Relaxed structures from a DFT study of the asymmetric 26.5° grain boundary (7 -12 4)/(-13 -6 2) (Σ19) in fcc Cu

They can include metastable forms and reference structures, such as a clean host or a free molecule. Learned potentials proposed many of the starting structures, and made any amorphous part.

A form of the boundary (Cu236), relaxed in r2SCAN:
236
Lattice="5.6536 0 -0.0007 1.1307 16.3466 0.0021 -2.3374 7.197 29.633" pbc="T T T"
Cu 1.986 5.168 0.029
Cu 0.841 0.921 0.171
Cu 3.688 7.004 0.377
Cu 6.504 13.031 0.394
Cu 2.534 2.768 0.568
Cu 5.371 8.809 0.641
Cu 2.55 14.882 0.802
Cu 4.245 4.624 1.009
Cu 1.403 10.629 0.953
Cu 3.099 0.368 1.158
Cu 5.94 6.455 1.417
Cu 3.108 12.485 1.36
Cu 4.779 2.208 1.534
Cu 1.981 8.268 1.696
Cu 4.802 14.328 1.81
Cu 3.668 10.081 1.948
Cu 0.837 4.072 1.97
Cu 6.477 16.157 2.161
Cu 5.36 11.928 2.319
Cu 2.561 5.936 2.383
Cu 1.379 1.655 2.484
Cu 4.258 7.74 2.74
Cu 1.418 13.806 2.749
Cu 3.092 3.527 2.922
Cu 5.933 9.529 2.965
Cu 3.109 15.635 3.148
Cu 1.978 11.38 3.267
Cu 4.796 5.37 3.44
Cu 3.629 1.083 3.483
Cu 5.307 2.942 3.846
Cu 0.834 7.217 3.813
Cu 3.671 13.238 3.762
Cu 2.579 9.009 4.026
Cu 1.422 4.868 4.291
Cu 4.232 10.805 4.253
Cu 5.305 15.067 4.259
Cu 1.358 16.881 4.463
Cu 5.95 12.711 4.609
Cu 1.912 2.387 4.755
Cu 3.138 6.694 4.787
Cu 2.023 14.588 5.098
Cu 4.818 8.486 5.218
Cu 0.844 10.28 5.204
Cu 3.604 4.281 5.367
Cu 2.513 12.09 5.592
Cu 3.618 16.378 5.625
Cu 4.12 1.813 5.767
Cu 0.228 3.775 6.039
Cu 5.273 6.183 5.986
Cu 1.491 8.037 6.122
Cu 3.162 9.824 6.406
Cu 4.792 11.669 6.421
Cu 4.02 14.015 6.596
Cu 5.867 15.767 6.63
Cu 1.888 5.654 6.652
Cu 1.759 17.725 6.693
Cu 0.986 13.439 6.862
Cu 2.334 2.996 7.048
Cu 3.573 7.395 7.373
Cu 0.972 10.739 7.515
Cu 2.447 15.679 7.732
Cu 4.504 2.999 7.831
Cu 0.073 8.446 7.986
Cu 3.019 11.884 7.996
Cu 4.498 17.139 8.147
Cu 0.832 4.24 8.333
Cu 3.223 5.006 8.527
Cu 5.284 12.7 8.581
Cu 2.47 9.311 8.669
Cu -0.366 6.199 8.899
Cu 1.915 13.74 9.036
Cu 1.532 18.038 9.028
Cu 4.691 10.399 9.12
Cu 4.218 14.769 9.198
Cu 1.918 7 9.3
Cu 2.569 2.794 9.508
Cu 0.754 15.796 9.656
Cu 1.362 11.414 9.814
Cu 4.147 8.084 9.936
Cu 4.826 3.821 10.068
Cu 3.117 16.726 10.231
Cu 3.618 12.467 10.326
Cu 0.752 9.069 10.429
Cu 1.428 4.844 10.522
Cu 5.35 17.797 10.72
Cu 0.23 13.512 10.792
Cu 3.649 5.826 10.886
Cu 3.051 10.108 11.02
Cu 2.523 14.521 11.237
Cu 0.228 6.812 11.333
Cu 1.983 18.829 11.321
Cu 5.306 11.141 11.55
Cu 4.786 15.514 11.646
Cu 3.1 3.512 11.839
Cu 2.464 7.806 11.799
Cu 1.928 12.192 12.109
Cu 1.377 16.522 12.103
Cu -0.298 4.542 12.344
Cu 4.738 8.818 12.325
Cu 4.209 13.22 12.615
Cu 3.653 17.522 12.61
Cu 1.956 5.551 12.811
Cu 1.347 9.845 12.83
Cu 0.828 14.243 13.098
Cu 0.253 18.546 13.118
Cu 4.193 6.553 13.251
Cu 3.623 10.877 13.374
Cu 3.089 15.254 13.558
Cu 0.79 7.552 13.714
Cu 2.515 19.575 13.651
Cu 0.238 11.911 13.905
Cu 5.347 16.254 14.018
Cu 3.644 4.254 14.165
Cu 3.042 8.561 14.186
Cu 2.517 12.944 14.441
Cu 1.942 17.261 14.48
Cu 0.244 5.278 14.667
Cu -0.343 9.576 14.683
Cu 4.786 13.971 14.948
Cu 4.199 18.27 14.964
Cu 2.501 6.287 15.152
Cu 1.926 10.603 15.191
Cu 1.401 14.987 15.445
Cu 0.799 19.293 15.466
Cu -0.904 7.294 15.614
Cu 4.205 11.637 15.726
Cu 3.653 15.996 15.918
Cu 1.928 3.973 15.981
Cu 1.354 8.294 16.073
Cu 0.82 12.671 16.258
Cu 0.25 16.995 16.381
Cu 4.19 5.001 16.514
Cu 3.615 9.304 16.534
Cu 3.096 13.703 16.801
Cu 2.487 17.997 16.821
Cu 0.79 6.026 17.022
Cu 0.234 10.328 17.017
Cu -0.295 14.73 17.307
Cu 4.742 19.006 17.288
Cu 3.066 7.025 17.529
Cu 2.515 11.356 17.523
Cu 1.979 15.742 17.833
Cu 1.343 20.036 17.793
Cu -0.343 8.034 17.986
Cu -0.863 12.407 18.082
Cu 2.46 4.719 18.31
Cu 4.215 16.735 18.299
Cu 1.92 9.027 18.394
Cu 1.392 13.439 18.612
Cu 0.794 17.722 18.746
Cu 4.213 10.035 18.84
Cu -0.907 5.751 18.912
Cu 3.015 18.704 19.11
Cu 3.691 14.479 19.203
Cu 0.825 11.081 19.306
Cu 1.326 6.821 19.401
Cu -0.383 19.726 19.564
Cu 0.296 15.463 19.696
Cu 3.081 12.134 19.818
Cu 3.689 7.752 19.976
Cu 1.874 20.754 20.124
Cu 2.525 16.548 20.332
Cu 0.225 8.779 20.434
Cu -0.248 13.149 20.511
Cu 2.911 5.51 20.603
Cu 2.528 9.808 20.595
Cu 4.809 17.349 20.733
Cu 1.973 14.237 20.962
Cu -0.841 10.847 21.051
Cu 1.22 18.541 21.104
Cu 3.611 19.308 21.299
Cu -0.055 6.409 21.485
Cu 1.424 11.664 21.635
Cu 4.37 15.102 21.645
Cu -0.061 20.548 21.801
Cu 1.996 7.868 21.9
Cu 3.471 12.809 22.117
Cu 0.87 16.153 22.259
Cu 2.109 20.551 22.584
Cu 3.457 10.109 22.769
Cu 2.684 5.822 22.939
Cu -1.424 7.781 23.001
Cu 0.424 9.532 23.036
Cu 2.555 17.894 22.979
Cu -0.349 11.879 23.211
Cu 1.281 13.724 23.226
Cu 2.952 15.511 23.51
Cu -0.83 17.364 23.646
Cu 4.215 19.772 23.593
Cu 0.323 21.735 23.864
Cu 0.825 7.17 24.007
Cu 1.93 11.457 24.04
Cu 0.839 19.267 24.265
Cu 3.599 13.267 24.428
Cu -0.375 15.062 24.414
Cu 2.42 8.96 24.534
Cu 1.305 16.854 24.844
Cu 2.531 21.161 24.876
Cu -1.506 10.837 25.023
Cu 3.085 6.667 25.168
Cu 3.021 18.68 25.341
Cu -0.862 8.481 25.372
Cu 0.211 12.743 25.379
Cu 1.864 14.539 25.606
Cu 3.609 16.331 25.819
Cu -0.864 20.605 25.785
Cu 0.772 10.31 25.869
Cu 0.814 22.464 26.149
Cu -0.353 18.178 26.192
Cu 2.465 12.168 26.365
Cu 1.334 7.913 26.484
Cu -1.49 14.019 26.666
Cu 1.351 20.021 26.71
Cu 3.025 9.742 26.883
Cu 0.185 15.808 26.891
Cu 3.064 21.893 27.148
Cu 1.882 17.612 27.248
Cu -0.917 11.62 27.313
Cu -2.034 7.391 27.471
Cu 0.775 13.467 27.683
Cu 3.606 19.476 27.662
Cu -0.359 9.22 27.821
Cu 2.462 15.28 27.936
Cu -0.336 21.339 28.098
Cu -1.497 17.092 28.215
Cu 1.336 11.063 28.271
Cu 1.344 23.18 28.473
Cu 0.198 18.924 28.623
Cu 3.04 12.919 28.679
Cu 1.893 8.666 28.83
Cu -0.928 14.739 28.99
Cu 1.909 20.779 29.064
Cu -2.061 10.517 29.238
Cu 0.755 16.544 29.255
Cu 3.602 22.627 29.461
Cu 2.457 18.379 29.603

A form of the boundary (Cu234), relaxed in r2SCAN:
234
Lattice="5.6536 0 0.002 1.1307 16.3466 -0.0108 -2.6651 7.8084 29.4423" pbc="T T T"
Cu 1.989 5.169 0.022
Cu 0.838 0.911 0.15
Cu 3.688 7.007 0.374
Cu 0.856 13.041 0.419
Cu 2.53 2.752 0.525
Cu 5.368 8.806 0.641
Cu 2.559 14.9 0.835
Cu 4.247 4.619 0.973
Cu 1.394 10.619 0.956
Cu 3.113 0.37 1.172
Cu 5.935 6.454 1.414
Cu 3.104 12.486 1.379
Cu 4.784 2.19 1.503
Cu 1.969 8.262 1.704
Cu 0.83 4.053 1.925
Cu 3.655 10.067 1.948
Cu 4.815 14.341 1.852
Cu 6.496 16.169 2.227
Cu 5.343 11.914 2.3
Cu 2.554 5.93 2.362
Cu 1.394 1.644 2.477
Cu 4.244 7.738 2.74
Cu 1.43 13.813 2.755
Cu 3.102 3.51 2.851
Cu 5.913 9.513 2.977
Cu 3.136 15.668 3.185
Cu 1.957 11.351 3.255
Cu 4.787 5.352 3.397
Cu 3.681 1.092 3.537
Cu 5.317 2.913 3.811
Cu 0.798 7.187 3.83
Cu 3.66 13.25 3.768
Cu 2.537 8.994 4.043
Cu 1.405 4.826 4.219
Cu 4.198 10.794 4.245
Cu 5.319 15.085 4.345
Cu 5.921 12.685 4.53
Cu 1.402 16.942 4.63
Cu 1.964 2.406 4.718
Cu 3.136 6.673 4.74
Cu 2.012 14.645 5.076
Cu 4.764 8.447 5.241
Cu 0.768 10.26 5.235
Cu 3.588 4.208 5.264
Cu 2.431 12.112 5.532
Cu 3.658 16.466 5.632
Cu 4.24 1.809 5.923
Cu 0.23 3.688 5.982
Cu 1.419 7.997 6.121
Cu 5.173 6.103 6.153
Cu 3.104 9.883 6.382
Cu 4.661 11.829 6.369
Cu 1.922 5.592 6.499
Cu 0.878 13.455 6.732
Cu 3.766 14.179 6.731
Cu 5.807 15.769 6.806
Cu 1.908 2.333 7.073
Cu 3.458 7.528 7.367
Cu 0.853 10.962 7.477
Cu 4.052 3.543 7.602
Cu 2.381 16.279 7.695
Cu -0.067 8.689 7.883
Cu 2.889 12.089 7.946
Cu 0.708 4.368 8.17
Cu 4.638 17.368 8.254
Cu 5.142 12.986 8.505
Cu 2.948 5.4 8.619
Cu 2.359 9.572 8.633
Cu 1.214 18.362 8.722
Cu -0.474 6.373 8.83
Cu 1.817 14.117 8.812
Cu 4.573 10.665 9.051
Cu 4.092 15.084 9.141
Cu 1.716 7.356 9.319
Cu 2.378 3.05 9.399
Cu 0.657 16.091 9.604
Cu 1.227 11.745 9.736
Cu 4.638 4.083 9.921
Cu 4.037 8.325 9.857
Cu 2.907 17.077 10.107
Cu 3.465 12.787 10.228
Cu 1.23 5.112 10.41
Cu 0.605 9.391 10.367
Cu 0.114 13.824 10.679
Cu 5.191 18.088 10.651
Cu 3.495 6.11 10.865
Cu 2.918 10.411 10.936
Cu 2.372 14.826 11.111
Cu 1.79 19.104 11.18
Cu 0.082 7.104 11.275
Cu 5.158 11.456 11.458
Cu 4.616 15.818 11.544
Cu 2.924 3.791 11.726
Cu 2.324 8.116 11.735
Cu 1.785 12.497 12.022
Cu 1.218 16.81 12.027
Cu -0.465 4.815 12.236
Cu 4.594 9.12 12.248
Cu 4.064 13.522 12.509
Cu 3.477 17.819 12.512
Cu 1.792 5.837 12.718
Cu 1.2 10.152 12.748
Cu 0.67 14.54 12.992
Cu 0.089 18.837 13.028
Cu 4.045 6.848 13.182
Cu 3.474 11.177 13.288
Cu 2.928 15.543 13.454
Cu 2.351 19.861 13.548
Cu 0.646 7.854 13.639
Cu 0.085 12.206 13.813
Cu 5.178 16.547 13.919
Cu 3.483 4.543 14.066
Cu 2.895 8.863 14.109
Cu 2.36 13.238 14.341
Cu 1.781 17.553 14.391
Cu 0.092 5.568 14.572
Cu -0.494 9.875 14.605
Cu 4.623 14.26 14.844
Cu 4.038 18.567 14.877
Cu 2.349 6.582 15.058
Cu 1.77 10.896 15.108
Cu 1.235 15.272 15.34
Cu 0.647 19.592 15.382
Cu -1.049 7.588 15.53
Cu 4.044 11.928 15.635
Cu 3.484 16.281 15.81
Cu 1.779 4.273 15.901
Cu 1.202 8.592 15.995
Cu 0.655 12.958 16.161
Cu 0.085 17.287 16.267
Cu 4.041 5.298 16.42
Cu 3.46 9.594 16.456
Cu 2.93 13.983 16.7
Cu 2.337 18.298 16.73
Cu 0.652 6.316 16.937
Cu 0.066 10.613 16.94
Cu -0.465 15.015 17.201
Cu 4.594 19.32 17.213
Cu 2.912 7.325 17.422
Cu 2.345 11.638 17.427
Cu 1.806 16.019 17.713
Cu 1.205 20.344 17.723
Cu -0.486 8.317 17.905
Cu -1.028 12.679 17.99
Cu 4.048 17.031 18.174
Cu 2.339 5.031 18.269
Cu 1.758 9.309 18.337
Cu 1.212 13.724 18.513
Cu 0.635 18.025 18.584
Cu -1.062 6.047 18.797
Cu 4.016 10.311 18.77
Cu 2.9 19.023 19.038
Cu 3.525 14.744 19.082
Cu 0.665 11.348 19.221
Cu 1.222 7.058 19.341
Cu -0.509 20.052 19.528
Cu 0.092 15.81 19.591
Cu 2.902 12.39 19.712
Cu 3.473 8.044 19.845
Cu 2.414 16.779 20.129
Cu 1.752 21.085 20.05
Cu 0.038 9.051 20.307
Cu -0.443 13.47 20.397
Cu 2.313 10.018 20.637
Cu 4.604 17.761 20.619
Cu 2.916 5.773 20.727
Cu 1.771 14.563 20.816
Cu 1.182 18.735 20.83
Cu -1.012 11.148 20.943
Cu -0.508 6.767 21.194
Cu 3.422 19.767 21.278
Cu 1.241 12.045 21.502
Cu 4.197 15.446 21.566
Cu 1.749 7.856 21.754
Cu 0.077 20.592 21.846
Cu 3.277 13.172 21.972
Cu 0.672 16.607 22.082
Cu 2.222 21.802 22.375
Cu -1.677 8.366 22.642
Cu 0.364 9.956 22.718
Cu 3.251 10.68 22.716
Cu 2.207 18.543 22.949
Cu -0.531 12.306 23.08
Cu 1.026 14.252 23.067
Cu 2.711 16.138 23.327
Cu -1.043 18.032 23.296
Cu 3.9 20.447 23.466
Cu -0.11 22.326 23.526
Cu 0.471 7.669 23.817
Cu 1.699 12.023 23.917
Cu 3.362 13.874 24.213
Cu -0.634 15.688 24.208
Cu 0.542 19.927 24.185
Cu 2.118 9.489 24.372
Cu 0.993 17.462 24.708
Cu 2.165 21.729 24.731
Cu 2.728 7.193 24.819
Cu -1.791 11.45 24.919
Cu -1.189 9.05 25.104
Cu -0.068 13.341 25.203
Cu 2.725 19.309 25.23
Cu 1.593 15.141 25.406
Cu 3.332 16.948 25.619
Cu -1.188 21.222 25.637
Cu 0.47 10.885 25.68
Cu 0.449 23.043 25.912
Cu -0.657 18.783 26.051
Cu 2.173 12.783 26.194
Cu 0.994 8.467 26.263
Cu -1.783 14.621 26.471
Cu 1.028 20.624 26.598
Cu 2.7 10.322 26.694
Cu -0.115 16.397 26.709
Cu 2.736 22.491 26.971
Cu -1.213 12.221 27.149
Cu 1.575 18.204 27.087
Cu -2.366 7.966 27.221
Cu 0.474 14.068 27.501
Cu 3.299 20.082 27.524
Cu -0.685 9.794 27.597
Cu 2.161 15.873 27.745
Cu -0.655 21.945 27.946
Cu -1.805 17.681 28.034
Cu 1.026 11.649 28.07
Cu 1.016 23.764 28.277
Cu 2.736 13.515 28.492
Cu -0.117 19.516 28.476
Cu 1.57 9.235 28.614
Cu -1.239 15.328 28.807
Cu 1.599 21.383 28.923
Cu -2.38 11.094 29.028
Cu 0.442 17.128 29.075
Cu 3.292 23.224 29.299
Cu 2.14 18.966 29.426
